Relaxed structures: P42/mnm CoGa3(111) on R-3m Ca2PI(0001)

1 cell of CoGa3(111) on 4 of Ca2PI(0001), with [10-1] along [1-210]; the film is strained by −1.6% and −3.6% in the plane and +1.9% along its normal. The learned potential PET-MAD placed the film on the substrate, for up to three pairs of terminations. DFT then relaxed up to 6 Å on each side of the interface, with the rest of the substrate held and the rest of the film rigid, and the same atoms of each slab alone.

The interface (24 Ca, 16 Co, 48 Ga, 12 I and 12 P atoms), relaxed in r2SCAN+rVV10:
112
Lattice="-8.578 0 0 4.289 -7.4288 0 0 0 50.4" pbc="T T F"
I 2.019 -6.265 6.88
I -0.126 -2.55 6.88
Ca 2.006 -3.798 8.926
Ca -0.139 -0.083 8.926
Ca 0.105 -7.373 9.105
Ca -2.04 -3.659 9.105
P -4.289 -4.953 10.312
P -6.433 -1.239 10.312
P -0.006 -4.959 10.547
P -2.15 -1.245 10.547
Ca -2.199 -6.225 11.788
Ca -4.344 -2.511 11.788
Ca 2.193 -6.166 11.868
Ca 0.048 -2.452 11.868
I -2.144 -3.714 14.101
I 2.145 -3.714 14.101
I -4.289 0 14.101
I 0 0 14.101
Ca -4.289 -4.952 16.384
Ca 0 -4.952 16.384
Ca -6.434 -1.238 16.384
Ca -2.144 -1.238 16.384
P -2.145 -6.191 17.791
P 2.144 -6.191 17.791
P -4.289 -2.476 17.791
P 0 -2.476 17.791
Ca -2.144 -3.714 19.198
Ca 2.145 -3.714 19.198
Ca -4.289 0 19.198
Ca 0 0 19.198
I -4.289 -4.952 21.481
I 0 -4.952 21.481
I -6.434 -1.238 21.481
I -2.144 -1.238 21.481
Ca -2.176 -6.22 23.739
Ca -4.305 -2.492 23.724
Ca 2.173 -6.197 23.755
Ca 0 -2.466 23.767
P -2.19 -3.754 25.13
P -6.421 -3.709 25.144
P -4.288 -0.01 25.09
P -8.572 -0.008 25.193
Ca -0.022 -4.948 26.462
Ca -2.183 -1.313 26.546
Ca -4.326 -4.958 26.626
Ca -6.349 -1.218 26.578
I 0.116 -2.469 28.488
I 1.766 -6.363 28.553
Ga -4.272 -2.667 29.176
Ga -5.09 -0.362 29.727
Ga -2.759 -6.249 29.769
Ga -4.842 -4.893 30.209
Ga -2.444 -2.187 30.83
Ga -1.226 -4.467 30.97
Co -0.137 -2.42 31.064
Ga -0.62 -0.133 31.348
Ga 1.502 -3.98 31.502
Ga -6.748 -1.31 31.606
Co -1.362 -6.572 31.843
Co -4.368 -1.386 31.831
Ga 0.986 -6.729 31.946
Co 2.927 -5.575 32.421
Ga -4.631 -3.464 32.725
Ga -3.322 -5.876 32.786
Ga -0.285 -2.476 33.398
Ga -0.713 -5.207 33.604
Ga -2.841 -1.514 33.569
Ga -5.449 -0.511 33.797
Ga 3.174 -7.005 34.35
Ga 1.833 -4.697 34.395
Co -4.404 -4.861 34.72
Ga -2.442 -3.741 35.215
Ga -2.891 -6.475 35.426
Co -0.078 -3.916 35.433
Ga -5.029 -2.759 35.429
Co -1.4 -1.598 35.42
Ga 0.958 -1.799 35.615
Co -5.69 -0.664 36.114
Ga -0.35 -6 36.378
Ga -3.349 -0.87 36.409
Ga -4.689 -5.051 37.075
Ga 1.353 -4.029 37.264
Ga -0.792 -0.301 37.255
Ga -1.164 -2.982 37.44
Ga -2.513 -7.181 38.103
Ga -5.513 -2.042 38.13
Co -0.168 -7.375 38.396
Ga 1.772 -6.254 38.868
Co -4.456 -6.43 39.067
Ga -0.823 -5.272 39.122
Co -5.778 -4.129 39.061
Ga -2.971 -1.568 39.132
Ga -3.414 -4.297 39.307
Co -1.466 -3.173 39.784
Ga -0.462 -1.037 40.149
Ga 0.884 -3.384 40.154
Ga -4.679 -0.07 40.705
Ga -3.031 -6.53 40.904
Ga -5.162 -2.841 40.898
Ga 2.98 -5.557 41.094
Ga -1.225 -4.555 41.926
Ga -2.542 -2.27 41.921
Co -0.197 -2.443 42.057
Co -1.516 -6.71 42.591
Co -4.555 -1.448 42.589
Ga -6.88 -1.342 42.787
Ga 1.136 -4.077 43.101
Ga -0.947 -0.475 43.106
Ga 0.796 -6.824 43.256
Co 2.841 -5.642 43.368
Ga -3.416 -5.879 43.566
Ga -4.774 -3.515 43.554

The strained slab of P42/mnm CoGa3(111) alone (16 Co and 48 Ga atoms), relaxed in r2SCAN+rVV10:
64
Lattice="-8.578 0 0 4.289 -7.4288 0 0 0 28" pbc="T T F"
Ga -4.616 -0.066 7.061
Ga -2.734 -6.623 7.232
Ga -5.098 -2.575 7.249
Ga -4.484 -4.931 7.648
Ga -1.2 -4.51 8.345
Ga -2.482 -2.256 8.342
Co -0.196 -2.45 8.59
Ga 1.488 -4.039 8.683
Ga -0.732 -0.186 8.655
Ga -6.793 -1.292 8.948
Ga 0.977 -6.737 9.296
Co -1.382 -6.6 9.297
Co -4.403 -1.423 9.319
Co 2.922 -5.599 9.762
Ga -3.344 -5.862 10.182
Ga -4.698 -3.486 10.194
Ga -0.326 -2.523 10.846
Ga -0.7 -5.227 11.008
Ga -2.853 -1.51 11.012
Ga -5.483 -0.541 11.227
Ga 3.149 -7.024 11.749
Ga 1.809 -4.705 11.763
Co -4.435 -4.901 12.156
Ga -2.469 -3.772 12.652
Ga -2.918 -6.501 12.864
Co -0.106 -3.942 12.871
Ga -5.057 -2.785 12.867
Co -1.427 -1.624 12.858
Ga 0.93 -1.825 13.053
Co -5.718 -0.69 13.552
Ga -0.377 -6.026 13.816
Ga -3.377 -0.896 13.847
Ga -4.716 -5.077 14.513
Ga 1.326 -4.055 14.702
Ga -0.819 -0.327 14.693
Ga -1.191 -3.008 14.878
Ga -2.54 -7.207 15.541
Ga -5.541 -2.068 15.568
Co -0.195 -7.401 15.834
Ga 1.744 -6.28 16.306
Co -4.484 -6.456 16.505
Co -5.805 -4.155 16.499
Ga -0.85 -5.298 16.56
Ga -2.998 -1.594 16.57
Ga -3.441 -4.323 16.745
Co -1.494 -3.199 17.222
Ga 0.857 -3.41 17.592
Ga -0.489 -1.063 17.587
Ga -4.707 -0.095 18.143
Ga -3.058 -6.556 18.342
Ga -5.189 -2.867 18.336
Ga 2.953 -5.583 18.532
Ga -1.252 -4.581 19.364
Ga -2.569 -2.296 19.359
Co -0.225 -2.469 19.495
Co -1.543 -6.736 20.029
Co -4.582 -1.474 20.027
Ga -6.907 -1.368 20.225
Ga 1.109 -4.103 20.539
Ga -0.974 -0.501 20.545
Ga 0.768 -6.85 20.694
Co 2.814 -5.668 20.806
Ga -3.443 -5.905 21.004
Ga -4.801 -3.541 20.993

The interface (24 Ca, 16 Co, 48 Ga, 12 I and 12 P atoms), relaxed in r2SCAN+rVV10:
112
Lattice="-8.578 0 0 4.289 -7.4288 0 0 0 50.4" pbc="T T F"
I 2.019 -6.265 6.68
I -0.126 -2.55 6.68
Ca 2.006 -3.798 8.727
Ca -0.139 -0.083 8.727
Ca 0.105 -7.373 8.905
Ca -2.04 -3.659 8.905
P -4.289 -4.953 10.112
P -6.433 -1.239 10.112
P -0.006 -4.959 10.348
P -2.15 -1.245 10.348
Ca -2.199 -6.225 11.588
Ca -4.344 -2.511 11.588
Ca 2.193 -6.166 11.668
Ca 0.048 -2.452 11.668
I -2.144 -3.714 13.902
I 2.145 -3.714 13.902
I -4.289 0 13.902
I 0 0 13.902
Ca -4.289 -4.952 16.185
Ca 0 -4.952 16.185
Ca -6.434 -1.238 16.185
Ca -2.144 -1.238 16.185
P -2.145 -6.191 17.591
P 2.144 -6.191 17.591
P -4.289 -2.476 17.591
P 0 -2.476 17.591
Ca -2.144 -3.714 18.998
Ca 2.145 -3.714 18.998
Ca -4.289 0 18.998
Ca 0 0 18.998
I -4.289 -4.952 21.282
I 0 -4.952 21.282
I -6.434 -1.238 21.282
I -2.144 -1.238 21.282
Ca -2.165 -6.162 23.527
Ca 2.148 -6.147 23.546
Ca -4.315 -2.486 23.56
Ca 0.004 -2.474 23.59
P -4.29 -7.398 24.926
P -0.014 -7.415 24.909
P -6.427 -3.704 25.01
P -2.177 -3.702 24.969
Ca -2.181 -1.158 26.328
Ca -4.265 -4.98 26.376
Ca -0.049 -5.017 26.381
Ca -6.41 -1.152 26.386
I -0.056 -2.476 28.108
I 2.216 -6.003 28.576
Ga -1.77 -6.818 29.205
Ga -5.12 -1.78 29.659
Ga -2.897 -2.907 30.333
Co -0.595 -2.544 30.577
Ga -1.836 -0.59 30.745
Ga -1.06 -4.817 30.787
Ga 1.416 -3.645 30.992
Ga -7.551 -0.923 30.965
Co 2.469 -5.784 31.332
Ga -3.776 -5.57 31.306
Co -4.858 -3.493 31.37
Co -1.854 -6.729 31.892
Ga 0.467 -6.554 32.113
Ga -5.133 -1.424 32.306
Ga -0.685 -2.437 32.901
Ga 3.192 -7.036 33.129
Ga -3.292 -3.416 33.06
Ga -5.92 -4.37 33.278
Ga -1.602 -5.329 33.824
Ga -7.21 -0.252 33.825
Co -4.869 -0.015 34.226
Ga -2.903 -1.151 34.641
Ga 0.926 -5.838 34.864
Co -1.877 -3.287 34.903
Ga -5.506 -2.119 34.942
Co -0.556 -0.982 34.916
Ga 0.476 -3.113 35.16
Co 2.424 -4.237 35.603
Ga 3.475 -6.33 35.867
Ga -3.814 -4.031 35.897
Ga -0.864 -7.279 36.563
Ga -1.255 -4.6 36.743
Ga -7.689 -0.872 36.752
Ga -1.628 -1.919 36.929
Ga 1.312 -5.149 37.591
Ga -5.977 -2.859 37.619
Co -4.921 -4.955 37.884
Ga -2.987 -6.08 38.4
Ga 3.022 -7.073 38.509
Ga -3.414 -3.345 38.531
Co -0.634 -5.891 38.577
Co -6.252 -0.777 38.572
Ga -3.892 -0.596 38.809
Co -1.918 -1.737 39.22
Ga -0.909 -3.868 39.699
Ga 0.435 -1.54 39.702
Ga -5.16 -4.821 40.237
Ga 0.778 -5.776 40.425
Ga -5.646 -2.061 40.419
Ga -1.793 -6.763 40.614
Ga -3.047 -2.656 41.115
Ga -1.674 -0.288 41.096
Co -0.726 -2.419 41.607
Co 2.288 -5.697 42.159
Co -4.969 -3.401 42.159
Ga 1.235 -3.56 42.268
Ga -3.988 -5.489 42.803
Ga -1.445 -4.373 42.758
Ga -7.976 -0.818 42.759
Co -1.971 -6.654 42.873
Ga 0.299 -6.395 43.116
Ga -5.354 -1.321 43.105
Ga -3.107 -2.589 43.737
Ga -1.788 -0.331 43.708

The strained slab of P42/mnm CoGa3(111) alone (16 Co and 48 Ga atoms), relaxed in r2SCAN+rVV10:
64
Lattice="-8.578 0 0 4.289 -7.4288 0 0 0 28" pbc="T T F"
Ga 0.582 -6.624 7.024
Ga -5 -1.435 7.036
Ga -2.806 -2.785 7.621
Ga -1.445 -0.429 7.617
Ga 1.471 -3.684 7.885
Co -0.545 -2.52 7.867
Ga -1.055 -4.785 7.956
Ga -7.416 -0.948 7.96
Ga -3.79 -5.598 8.44
Co 2.418 -5.785 8.558
Co -4.814 -3.453 8.562
Co -1.842 -6.724 9.13
Ga 0.49 -6.492 9.614
Ga -5.164 -1.433 9.623
Ga -0.726 -2.415 10.121
Ga 3.138 -7.126 10.269
Ga -3.294 -3.412 10.275
Ga -5.941 -4.356 10.465
Ga -1.626 -5.304 11.046
Ga -7.254 -0.192 11.042
Co -4.908 0 11.52
Ga -2.932 -1.14 11.919
Co -1.901 -3.273 12.15
Ga 0.898 -5.816 12.17
Ga -5.56 -2.109 12.188
Co -0.573 -0.961 12.155
Ga 0.443 -3.086 12.431
Co 2.396 -4.217 12.854
Ga 3.447 -6.31 13.118
Ga -3.842 -4.011 13.148
Ga -0.892 -7.259 13.814
Ga -1.284 -4.58 13.994
Ga -7.717 -0.852 14.004
Ga -1.656 -1.899 14.18
Ga 1.284 -5.129 14.843
Ga -6.005 -2.839 14.87
Co -4.949 -4.935 15.136
Ga -3.015 -6.061 15.651
Ga 2.994 -7.053 15.761
Co -0.662 -5.871 15.828
Ga -3.443 -3.325 15.782
Co -6.28 -0.757 15.823
Ga -3.92 -0.576 16.06
Co -1.946 -1.717 16.471
Ga -0.937 -3.848 16.95
Ga 0.407 -1.52 16.953
Ga -5.188 -4.801 17.488
Ga 0.75 -5.756 17.676
Ga -5.674 -2.041 17.67
Ga -1.821 -6.743 17.866
Ga -1.702 -0.268 18.347
Ga -3.075 -2.636 18.366
Co -0.754 -2.399 18.858
Co 2.259 -5.677 19.41
Co -4.997 -3.381 19.411
Ga 1.207 -3.54 19.52
Ga -1.473 -4.353 20.009
Ga -8.004 -0.798 20.01
Co -1.999 -6.634 20.124
Ga -4.016 -5.469 20.055
Ga 0.27 -6.375 20.367
Ga -5.382 -1.301 20.357
Ga -3.135 -2.569 20.988
Ga -1.816 -0.311 20.959

The interface (24 Ca, 16 Co, 48 Ga, 12 I and 12 P atoms), relaxed in r2SCAN+rVV10:
112
Lattice="-8.578 0 0 4.289 -7.4288 0 0 0 51.2" pbc="T T F"
I 2.019 -6.265 6.622
I -0.126 -2.55 6.622
Ca 2.006 -3.798 8.669
Ca -0.139 -0.083 8.669
Ca 0.105 -7.373 8.847
Ca -2.04 -3.659 8.847
P -4.289 -4.953 10.054
P -6.433 -1.239 10.054
P -0.006 -4.959 10.29
P -2.15 -1.245 10.29
Ca -2.199 -6.225 11.531
Ca -4.344 -2.511 11.531
Ca 2.193 -6.166 11.611
Ca 0.048 -2.452 11.611
I -2.144 -3.714 13.844
I 2.145 -3.714 13.844
I -4.289 0 13.844
I 0 0 13.844
Ca -4.289 -4.952 16.127
Ca 0 -4.952 16.127
Ca -6.434 -1.238 16.127
Ca -2.144 -1.238 16.127
P -2.145 -6.191 17.534
P 2.144 -6.191 17.534
P -4.289 -2.476 17.534
P 0 -2.476 17.534
Ca -2.144 -3.714 18.941
Ca 2.145 -3.714 18.941
Ca -4.289 0 18.941
Ca 0 0 18.941
I -4.289 -4.952 21.224
I 0 -4.952 21.224
I -6.434 -1.238 21.224
I -2.144 -1.238 21.224
Ca -0.016 -2.499 23.446
Ca -2.115 -6.194 23.484
Ca 2.106 -6.209 23.466
Ca -4.279 -2.461 23.495
P -6.429 -3.708 24.813
P -8.565 -0.007 24.78
P -2.151 -3.732 24.912
P -4.319 -0.02 24.957
Ca -4.335 -5 26.178
Ca 0.068 -4.915 26.324
Ca -6.533 -1.282 26.266
Ca -2.063 -1.216 26.279
I 2.283 -6.19 28.24
I -0.045 -2.474 28.357
Ga -2.807 -5.142 30.594
Ga -0.031 -5.092 30.786
Co -1.383 -6.955 30.907
Ga -5.657 -1.904 30.977
Ga -7.873 -0.279 31.143
Ga -3.471 -0.279 31.128
Ga 2.921 -5.83 31.444
Co -4.411 -3.858 31.646
Co 1.676 -3.866 31.711
Co -1.389 -0.573 32.246
Ga -2.683 -2.529 32.28
Ga -0.034 -2.505 32.334
Ga -1.36 -6.836 33.171
Ga -3.481 -5.159 33.272
Ga 0.846 -5.139 33.389
Ga -5.623 -3.247 33.547
Ga -2.732 -0.172 34.139
Ga -0.036 -0.134 34.128
Co -1.371 -2.088 34.463
Ga -1.372 -4.33 34.962
Ga -3.497 -2.614 35.143
Ga 0.768 -2.586 35.121
Co -2.705 -6.285 35.183
Co -0.043 -6.294 35.196
Ga -5.665 -0.79 35.497
Co -5.661 -3.041 35.874
Ga -4.372 -5.012 36.14
Ga 1.571 -4.979 36.17
Ga -1.381 -1.728 36.836
Ga -7.806 -0.043 37.026
Ga -3.504 -0.05 37.016
Ga -1.351 -5.815 37.202
Ga -6.94 -2.519 37.892
Ga -4.313 -2.548 37.865
Co -5.654 -4.482 38.157
Ga 2.932 -6.719 38.673
Ga 0.776 -4.948 38.849
Co -0.035 -1.25 38.843
Ga -3.515 -4.954 38.852
Co -2.702 -1.235 38.856
Ga -1.388 -3.19 39.038
Co -1.37 -5.45 39.536
Ga -2.717 -7.386 39.933
Ga -0.028 -7.385 39.932
Ga -5.658 -4.213 40.485
Ga -3.533 -2.404 40.677
Ga 0.793 -2.414 40.667
Ga -1.366 -0.75 40.861
Ga -2.718 -4.95 41.522
Ga -0.024 -4.948 41.517
Co -1.373 -6.864 41.874
Co -4.38 -3.654 42.392
Co 1.638 -3.654 42.394
Ga -5.66 -1.672 42.473
Ga -3.448 -7.313 42.921
Ga 0.701 -7.308 42.922
Ga 2.918 -5.652 42.879
Co -1.374 -0.536 43.115
Ga -2.694 -2.413 43.382
Ga -0.065 -2.424 43.366
Ga -1.369 -5.782 44.062
Ga -3.588 -4.779 44.447
Ga 0.849 -4.78 44.447
Ga -5.66 -3.259 44.717

The strained slab of P42/mnm CoGa3(111) alone (16 Co and 48 Ga atoms), relaxed in r2SCAN+rVV10:
64
Lattice="-8.578 0 0 4.289 -7.4288 0 0 0 28" pbc="T T F"
Ga -2.761 -5.152 6.97
Ga 0.025 -5.132 6.979
Co -1.351 -6.969 7.228
Ga -5.655 -1.917 7.282
Ga -7.841 -0.282 7.438
Ga -3.446 -0.291 7.402
Ga 2.936 -5.851 7.725
Co -4.404 -3.882 7.954
Co 1.685 -3.888 7.951
Co -1.365 -0.597 8.506
Ga -2.681 -2.543 8.576
Ga -0.031 -2.537 8.57
Ga -1.365 -6.848 9.473
Ga -3.508 -5.155 9.614
Ga 0.802 -5.169 9.612
Ga -5.655 -3.281 9.828
Ga -2.699 -0.166 10.415
Ga 0 -0.17 10.389
Co -1.359 -2.1 10.736
Ga -1.356 -4.341 11.256
Ga -3.492 -2.615 11.414
Ga 0.773 -2.602 11.413
Co -2.692 -6.303 11.477
Co -0.028 -6.309 11.475
Ga -5.648 -0.805 11.791
Co -5.652 -3.057 12.152
Ga -4.361 -5.026 12.422
Ga 1.581 -4.993 12.453
Ga -1.371 -1.742 13.118
Ga -7.796 -0.057 13.308
Ga -3.494 -0.064 13.298
Ga -1.341 -5.83 13.484
Ga -4.302 -2.562 14.147
Ga -6.93 -2.533 14.174
Co -5.644 -4.496 14.44
Ga 2.942 -6.734 14.955
Ga -3.504 -4.969 15.135
Ga 0.786 -4.963 15.131
Co -0.024 -1.264 15.125
Co -2.692 -1.249 15.138
Ga -1.377 -3.205 15.32
Co -1.36 -5.465 15.818
Ga -2.707 -7.4 16.215
Ga -0.018 -7.399 16.214
Ga -5.647 -4.227 16.767
Ga 0.803 -2.429 16.949
Ga -3.523 -2.419 16.959
Ga -1.356 -0.764 17.143
Ga -2.708 -4.964 17.804
Ga -0.014 -4.963 17.799
Co -1.363 -6.878 18.156
Co -4.37 -3.668 18.674
Co 1.648 -3.669 18.676
Ga -5.65 -1.687 18.755
Ga -3.438 -7.328 19.203
Ga 0.711 -7.322 19.204
Ga 2.928 -5.666 19.162
Co -1.364 -0.551 19.397
Ga -0.055 -2.438 19.648
Ga -2.684 -2.428 19.664
Ga -1.359 -5.796 20.345
Ga -3.578 -4.793 20.73
Ga 0.859 -4.794 20.729
Ga -5.65 -3.273 20.999
